Relaxed crystal structures

MoSCl3 (C2/c), relaxed in PBE:
{"group": "C2/c", "cell": {"a": 16.84, "b": 7.197, "c": 12.271, "beta": 129.64}, "sites": [["Mo", "8f", 0.0335, 0.0924, 0.3846], ["S", "8f", 0.0736, 0.3345, 0.2865], ["Cl", "8f", 0.0574, 0.1892, 0.0242], ["Cl", "8f", 0.1184, 0.0855, 0.8181], ["Cl", "8f", 0.1867, 0.1986, 0.6019]]}

MoCl5 (C2/m), relaxed in PBE:
{"group": "C2/m", "cell": {"a": 6.887, "b": 18.28, "c": 7.736, "beta": 125.39}, "sites": [["Mo", "4g", 0, 0.1058, 0], ["Cl", "4i", 0.01, 0, 0.218], ["Cl", "8j", 0.0116, 0.1889, 0.2237], ["Cl", "8j", 0.4033, 0.093, 0.1971]]}

MoSCl (F-43m), relaxed in PBE:
{"group": "F-43m", "cell": {"a": 9.804}, "sites": [["Mo", "16e", 0.1008, 0.1008, 0.1008], ["S", "16e", 0.8664, 0.8664, 0.8664], ["Cl", "16e", 0.3676, 0.3676, 0.3676]]}

CrSCl (F-43m), relaxed in PBE:
{"group": "F-43m", "cell": {"a": 10.027}, "sites": [["Cr", "16e", 0.1197, 0.1197, 0.1197], ["S", "16e", 0.887, 0.887, 0.887], ["Cl", "16e", 0.3682, 0.3682, 0.3682]]}

CrSCl (Pnma), relaxed in PBE:
{"group": "Pnma", "cell": {"a": 11.977, "b": 3.478, "c": 5.877}, "sites": [["Cr", "4c", 0.1215, 0.25, 1.0108], ["S", "4c", 0.961, 0.25, 0.7862], ["Cl", "4c", 0.2894, 0.25, 0.2712]]}

CrSCl (Pmmn), relaxed in PBE:
{"group": "Pmmn", "origin": 2, "cell": {"a": 3.45, "b": 4.752, "c": 8.656}, "sites": [["Cr", "2b", 0.25, 0.75, 0.1207], ["S", "2a", 0.25, 0.25, 0.068], ["Cl", "2a", 0.25, 0.25, 0.6902]]}
